Relaxed crystal structures

MgMn4S8 (R-3m), relaxed in r2SCAN:
{"group": "R-3m", "cell": {"a": 6.913, "c": 18.146}, "sites": [["Mg", "3a", 0, 0, 0], ["Mn", "3b", 0, 0, 0.5], ["Mn", "9d", 0.5, 0, 0.5], ["S", "6c", 0, 0, 0.2376], ["S", "18h", 0.1596, 0.8404, 0.0933]]}

Mn4TaS8 (R3m), relaxed in r2SCAN:
{"group": "R3m", "cell": {"a": 7.134, "c": 17.519}, "sites": [["Mn", "3a", 0, 0, 0], ["Ta", "3a", 0, 0, 0.6139], ["Mn", "9b", 0.1608, 0.8392, 0.4632], ["S", "3a", 0, 0, 0.3894], ["S", "9b", 0.836, 0.164, 0.5469], ["S", "3a", 0, 0, 0.865], ["S", "9b", 0.821, 0.179, 0.0473]]}

Mn4TaS8 (C2/m), relaxed in r2SCAN:
{"group": "C2/m", "cell": {"a": 11.949, "b": 7.053, "c": 7.273, "beta": 124.77}, "sites": [["Mn", "2a", 0, 0, 0], ["Mn", "2c", 0, 0, 0.5], ["Mn", "4e", 0.25, 0.25, 0], ["Ta", "2b", 0, 0.5, 0], ["S", "4i", 0.24, 0, 0.2097], ["S", "4i", 0.2588, 0, 0.7464], ["S", "8j", 0.0095, 0.2506, 0.7688]]}

Mn4WS8 (Cm), relaxed in r2SCAN:
{"group": "Cm", "cell": {"a": 12.112, "b": 7.263, "c": 7.302, "beta": 126.56}, "sites": [["Mn", "2a", 0, 0, 0], ["Mn", "2a", 0.3828, 0, 0.6021], ["Mn", "4b", 0.1208, 0.2524, 0.6116], ["W", "2a", 0.3957, 0, 0.1458], ["S", "2a", 0.1344, 0, 0.8665], ["S", "2a", 0.1347, 0, 0.4016], ["S", "2a", 0.62, 0, 0.3292], ["S", "2a", 0.6235, 0, 0.8227], ["S", "4b", 0.3645, 0.2288, 0.8547], ["S", "4b", 0.3791, 0.2336, 0.349]]}

CuMn4S8 (R-3), relaxed in r2SCAN:
{"group": "R-3", "cell": {"a": 8.422, "c": 11.769}, "sites": [["Cu", "3b", 0, 0, 0.5], ["Mn", "3a", 0, 0, 0], ["Mn", "9e", 0.5, 0, 0], ["S", "6c", 0, 0, 0.3266], ["S", "18f", 0.5723, 0.6329, 0.5345]]}

Mn4VS8 (F-43m), relaxed in r2SCAN:
{"group": "F-43m", "cell": {"a": 9.95}, "sites": [["V", "4a", 0, 0, 0], ["Mn", "16e", 0.6177, 0.6177, 0.6177], ["S", "16e", 0.38, 0.38, 0.38], ["S", "16e", 0.8672, 0.8672, 0.8672]]}

Mn4NbS8 (Cm), relaxed in r2SCAN:
{"group": "Cm", "cell": {"a": 12.216, "b": 7.204, "c": 7.131, "beta": 125.07}, "sites": [["Mn", "2a", 0, 0, 0], ["Mn", "2a", 0.3888, 0, 0.6179], ["Mn", "4b", 0.1225, 0.2566, 0.6162], ["Nb", "2a", 0.3948, 0, 0.1557], ["S", "2a", 0.1301, 0, 0.4021], ["S", "2a", 0.1383, 0, 0.8771], ["S", "2a", 0.6197, 0, 0.3361], ["S", "2a", 0.6289, 0, 0.8416], ["S", "4b", 0.3627, 0.2307, 0.8423], ["S", "4b", 0.3837, 0.2377, 0.3789]]}

Mn4TaS8 (P1), relaxed in r2SCAN:
{"group": "P1", "cell": {"a": 6.957, "b": 7, "c": 7.222, "alpha": 118.27, "beta": 118.68, "gamma": 90.52}, "sites": [["Mn", "1a", 0, 0, 0], ["Mn", "1a", 0.0028, 0.519, 0.5232], ["Mn", "1a", 0.4839, 0.9998, 0.9999], ["Mn", "1a", 0.6291, 0.3847, 0.7713], ["Ta", "1a", 0.0112, 0.9887, 0.5356], ["S", "1a", 0.2234, 0.2493, 0.4966], ["S", "1a", 0.2367, 0.7497, 0.4979], ["S", "1a", 0.2382, 0.2333, 0.9873], ["S", "1a", 0.2402, 0.7676, 0.9939], ["S", "1a", 0.7436, 0.7531, 0.5013], ["S", "1a", 0.7573, 0.7922, 0.0379], ["S", "1a", 0.758, 0.2426, 0.0341], ["S", "1a", 0.7598, 0.2525, 0.4992]]}

Mn4TaS8 (Cm), relaxed in r2SCAN:
{"group": "Cm", "cell": {"a": 13.259, "b": 6.906, "c": 7.378, "beta": 127.82}, "sites": [["Ta", "2a", 0, 0, 0.025], ["Mn", "2a", 0.4771, 0, -0.0165], ["Mn", "2a", 0.6306, 0, 0.8413], ["Mn", "4b", 0.2398, 0.2388, 0.4782], ["S", "2a", 0.7151, 0, 0.2378], ["S", "2a", 0.2504, 0, 0.7155], ["S", "2a", 0.7534, 0, 0.7069], ["S", "2a", 0.2276, 0, 0.2362], ["S", "4b", 0.9835, 0.2456, 0.7471], ["S", "4b", -0.0169, 0.2473, 0.2171]]}

Mn4TaS8 (P3m1), relaxed in r2SCAN:
{"group": "P3m1", "cell": {"a": 7.004, "c": 5.739}, "sites": [["Ta", "1a", 0, 0, 0.47], ["Mn", "1c", "2/3", "1/3", 0.6032], ["Mn", "3d", 0.4924, 0.5076, 0.0085], ["S", "1c", "2/3", "1/3", 0.2024], ["S", "1b", "1/3", "2/3", 0.7855], ["S", "3d", 0.1692, 0.8308, 0.2776], ["S", "3d", 0.8396, 0.1604, 0.7784]]}
